Relaxed surfaces of Ba3Ta4O12 (Im-3m)

Miller indices refer to the conventional cell with roughly a = 8.2 Å. A slab's termination, or an adsorbate's site, needn't be the most stable one. Unless it was free, the lattice is the bulk crystal's, which may come from another functional.

A (100) slab with O added as an adsorbate (6 Ba, 25 O and 8 Ta atoms), relaxed in RPBE with the first 19 atoms held:
39
Lattice="8.1985 0 0 0 8.1985 0 0 0 21.9789" pbc="T T F"
Ba 4.099 0 6.65
Ba 0 4.099 6.65
O 2.149 2.149 6.766
O 6.049 2.149 6.766
Ba 4.099 4.099 6.757
O 2.149 6.049 6.766
O 6.049 6.049 6.766
O 2.08 0 8.73
O 6.119 0 8.73
Ta 2.05 2.05 8.7
O 4.099 2.02 8.67
Ta 6.149 2.05 8.7
O 0 2.08 8.73
O 2.02 4.099 8.67
O 6.179 4.099 8.67
O 0 6.119 8.73
Ta 2.05 6.149 8.7
Ta 6.149 6.149 8.7
O 4.099 6.179 8.67
O 1.99 1.99 10.707
O 6.158 6.159 10.834
Ba 0.071 0.071 10.922
Ba 4.018 0.136 10.917
O 6.153 2.054 10.874
Ba 0.136 4.019 10.917
O 2.054 6.152 10.874
Ta 6.153 6.153 12.72
Ta 6.098 2.139 12.779
Ta 2.139 6.098 12.779
O 8.177 6.147 12.835
O 6.148 8.177 12.836
O 6.179 4.113 12.92
O 4.113 6.179 12.92
O 4.163 2.023 13.043
O 8.136 2.058 12.955
O 2.024 4.163 13.044
O 2.058 8.136 12.956
Ta 2.055 2.055 13.35
O 2.02 2.02 15.078

A (100) slab with CO added as an adsorbate (6 Ba, 1 C, 25 O and 8 Ta atoms), relaxed in RPBE with the first 19 atoms held:
40
Lattice="8.1985 0 0 0 8.1985 0 0 0 21.9789" pbc="T T F"
Ba 4.099 0 6.65
Ba 0 4.099 6.65
O 2.149 2.149 6.766
O 6.049 2.149 6.766
Ba 4.099 4.099 6.757
O 2.149 6.049 6.766
O 6.049 6.049 6.766
O 2.08 0 8.73
O 6.119 0 8.73
Ta 2.05 2.05 8.7
O 4.099 2.02 8.67
Ta 6.149 2.05 8.7
O 0 2.08 8.73
O 2.02 4.099 8.67
O 6.179 4.099 8.67
O 0 6.119 8.73
Ta 2.05 6.149 8.7
Ta 6.149 6.149 8.7
O 4.099 6.179 8.67
O 2.049 2.046 10.834
O 6.196 2.003 10.777
O 6.152 6.149 10.834
O 2.046 6.152 10.836
Ba 4.168 0.129 10.882
Ba 8.136 0.063 10.891
Ba 8.069 4.031 10.882
Ta 2.029 6.169 12.719
Ta 2.107 2.165 12.757
O 0.063 6.125 12.843
Ta 6.034 6.091 12.757
O 2.074 8.135 12.843
O 0.097 2.021 12.907
O 2.047 4.097 12.934
O 4.102 6.152 12.934
O 6.177 8.101 12.907
O 4.059 1.982 12.964
O 6.217 4.14 12.964
Ta 6.142 2.056 13.054
C 6.151 2.049 15.124
O 6.16 2.043 16.299

A (100) slab with Cl added as an adsorbate (6 Ba, 1 Cl, 24 O and 8 Ta atoms), relaxed in RPBE with the first 19 atoms held:
39
Lattice="8.1985 0 0 0 8.1985 0 0 0 21.9789" pbc="T T F"
O 4.099 2.024 6.638
O 2.024 4.099 6.638
O 6.175 4.099 6.638
O 4.099 6.175 6.638
O 2.05 0 6.688
O 6.149 0 6.688
O 0 2.05 6.688
O 0 6.149 6.688
Ta 2.08 2.08 6.792
Ta 6.118 2.08 6.792
Ta 2.08 6.118 6.792
Ta 6.118 6.118 6.792
Ba 0 0 8.73
Ba 4.099 0 8.73
O 2.02 2.02 8.73
O 6.179 2.02 8.73
Ba 0 4.099 8.73
O 2.02 6.179 8.73
O 6.179 6.179 8.73
O 0 2.1 10.766
O 2.013 4.108 10.832
O 6.187 4.108 10.833
O 4.099 6.186 10.82
O 2.088 8.197 10.815
O 6.112 8.197 10.815
O 4.1 2.014 10.884
Ta 2.054 2.056 10.923
Ta 6.144 2.055 10.922
O 8.197 6.103 10.855
Ta 2.078 6.148 10.987
Ta 6.127 6.148 10.987
O 2.055 2.172 12.792
O 6.144 2.171 12.792
O 2.183 6.037 12.855
O 6.016 6.036 12.855
Ba -0.001 4.017 12.982
Ba 4.1 4.029 13.1
Ba 4.101 0.144 13.234
Cl 4.104 2.153 15.552

A (100) slab with Cl added as an adsorbate (6 Ba, 1 Cl, 24 O and 8 Ta atoms), relaxed in RPBE with the first 19 atoms held:
39
Lattice="8.1985 0 0 0 8.1985 0 0 0 21.9789" pbc="T T F"
O 4.099 2.024 6.638
O 2.024 4.099 6.638
O 6.175 4.099 6.638
O 4.099 6.175 6.638
O 2.05 0 6.688
O 6.149 0 6.688
O 0 2.05 6.688
O 0 6.149 6.688
Ta 2.08 2.08 6.792
Ta 6.118 2.08 6.792
Ta 2.08 6.118 6.792
Ta 6.118 6.118 6.792
Ba 0 0 8.73
Ba 4.099 0 8.73
O 2.02 2.02 8.73
O 6.179 2.02 8.73
Ba 0 4.099 8.73
O 2.02 6.179 8.73
O 6.179 6.179 8.73
O 6.122 0.007 10.825
O 8.195 2.104 10.787
O 6.194 4.11 10.849
O 0.007 6.122 10.825
O 4.11 6.194 10.849
O 2.104 8.195 10.787
O 4.107 2.014 10.873
Ta 2.06 2.06 10.877
O 2.014 4.107 10.873
Ta 6.151 2.061 10.967
Ta 2.061 6.151 10.967
Ta 6.15 6.15 11.027
O 2.064 2.064 12.76
O 6.108 2.168 12.841
O 2.168 6.108 12.841
O 6.053 6.053 12.876
Ba 4.102 4.102 13.057
Ba 3.886 0.136 13.154
Ba 0.136 3.886 13.154
Cl 3.087 3.087 15.639

A (100) slab (6 Ba, 24 O and 8 Ta atoms), relaxed in RPBE with the first 19 atoms held:
38
Lattice="8.1985 0 0 0 8.1985 0 0 0 21.9789" pbc="T T F"
O 4.099 2.024 6.638
O 2.024 4.099 6.638
O 6.175 4.099 6.638
O 4.099 6.175 6.638
O 2.05 0 6.688
O 6.149 0 6.688
O 0 2.05 6.688
O 0 6.149 6.688
Ta 2.08 2.08 6.792
Ta 6.118 2.08 6.792
Ta 2.08 6.118 6.792
Ta 6.118 6.118 6.792
Ba 0 0 8.73
Ba 4.099 0 8.73
O 2.02 2.02 8.73
O 6.179 2.02 8.73
Ba 0 4.099 8.73
O 2.02 6.179 8.73
O 6.179 6.179 8.73
O 2.094 0.002 10.826
O 6.102 0 10.826
O 4.099 2.013 10.826
O 0 2.095 10.825
O 2.012 4.1 10.823
O 6.184 4.099 10.823
O 0 6.105 10.821
O 4.1 6.185 10.822
Ta 2.052 2.052 10.91
Ta 6.148 2.05 10.909
Ta 2.049 6.149 10.912
Ta 6.146 6.147 10.911
O 2.158 2.17 12.817
O 6.038 2.168 12.817
Ba 4.099 4.098 12.793
O 2.169 6.041 12.815
O 6.038 6.035 12.814
Ba 4.1 0 12.904
Ba -0.001 4.088 12.9

A (100) slab with OH added as an adsorbate (6 Ba, 1 H, 25 O and 8 Ta atoms), relaxed in RPBE with the first 19 atoms held:
40
Lattice="8.1985 0 0 0 8.1985 0 0 0 21.9789" pbc="T T F"
Ba 4.099 0 6.65
Ba 0 4.099 6.65
O 2.149 2.149 6.766
O 6.049 2.149 6.766
Ba 4.099 4.099 6.757
O 2.149 6.049 6.766
O 6.049 6.049 6.766
O 2.08 0 8.73
O 6.119 0 8.73
Ta 2.05 2.05 8.7
O 4.099 2.02 8.67
Ta 6.149 2.05 8.7
O 0 2.08 8.73
O 2.02 4.099 8.67
O 6.179 4.099 8.67
O 0 6.119 8.73
Ta 2.05 6.149 8.7
Ta 6.149 6.149 8.7
O 4.099 6.179 8.67
O 6.146 2.042 10.833
O 2.044 6.145 10.826
O 6.16 6.158 10.829
Ba 0.03 0.028 10.885
Ba 4.088 0.034 10.868
O 1.993 2 10.897
Ba 0.036 4.082 10.872
Ta 6.148 2.096 12.739
Ta 2.096 6.141 12.73
Ta 6.112 6.114 12.736
O 0.002 6.137 12.831
O 2.072 8.112 12.845
O 6.137 8.195 12.833
O 8.109 2.061 12.876
O 2.05 4.117 12.934
O 6.168 4.108 12.902
O 4.112 6.166 12.898
O 4.112 2.043 12.969
Ta 2.158 2.141 12.974
O 1.935 1.952 14.891
H 1.15 1.59 15.322

A (100) slab with OH added as an adsorbate (6 Ba, 1 H, 25 O and 8 Ta atoms), relaxed in RPBE with the first 19 atoms held:
40
Lattice="8.1985 0 0 0 8.1985 0 0 0 21.9789" pbc="T T F"
O 4.099 2.024 6.638
O 2.024 4.099 6.638
O 6.175 4.099 6.638
O 4.099 6.175 6.638
O 2.05 0 6.688
O 6.149 0 6.688
O 0 2.05 6.688
O 0 6.149 6.688
Ta 2.08 2.08 6.792
Ta 6.118 2.08 6.792
Ta 2.08 6.118 6.792
Ta 6.118 6.118 6.792
Ba 0 0 8.73
Ba 4.099 0 8.73
O 2.02 2.02 8.73
O 6.179 2.02 8.73
Ba 0 4.099 8.73
O 2.02 6.179 8.73
O 6.179 6.179 8.73
O 2.095 8.197 10.743
O 4.109 2.007 10.829
O 8.196 2.089 10.819
O 6.181 4.099 10.817
O 8.197 6.105 10.818
O 4.109 6.19 10.829
O 6.103 0 10.862
Ta 2.05 2.047 10.93
O 2.019 4.097 10.915
Ta 2.055 6.15 10.914
Ta 6.145 2.083 11
Ta 6.146 6.116 10.988
O 2.182 2 12.795
O 2.172 6.183 12.786
O 6.021 2.179 12.867
O 6.033 6.02 12.861
Ba 4.055 8.191 12.92
Ba 3.966 4.104 13.141
Ba 0.188 4.169 13.248
O 2.084 4.179 15.021
H 2.074 3.564 15.771

A (100) slab with C added as an adsorbate (6 Ba, 1 C, 24 O and 8 Ta atoms), relaxed in RPBE with the first 19 atoms held:
39
Lattice="8.1985 0 0 0 8.1985 0 0 0 21.9789" pbc="T T F"
Ba 4.099 0 6.65
Ba 0 4.099 6.65
O 2.149 2.149 6.766
O 6.049 2.149 6.766
Ba 4.099 4.099 6.757
O 2.149 6.049 6.766
O 6.049 6.049 6.766
O 2.08 0 8.73
O 6.119 0 8.73
Ta 2.05 2.05 8.7
O 4.099 2.02 8.67
Ta 6.149 2.05 8.7
O 0 2.08 8.73
O 2.02 4.099 8.67
O 6.179 4.099 8.67
O 0 6.119 8.73
Ta 2.05 6.149 8.7
Ta 6.149 6.149 8.7
O 4.099 6.179 8.67
O 2.096 2.028 10.847
O 6.103 2.028 10.846
Ba 0 4.121 10.79
O 2.045 6.15 10.813
O 6.154 6.149 10.813
Ba 0.001 8.173 10.773
Ba 4.099 0.057 10.879
O 0 2.044 12.389
Ta 2.089 6.114 12.724
Ta 6.11 6.115 12.724
O 0.001 6.144 12.801
O 2.069 8.156 12.831
O 6.13 8.156 12.83
Ta 2.097 2.089 12.871
Ta 6.102 2.089 12.87
O 2.034 4.124 12.9
O 6.165 4.124 12.899
O 4.1 6.165 12.916
O 4.1 2.031 13.163
C 0.001 2.033 13.795
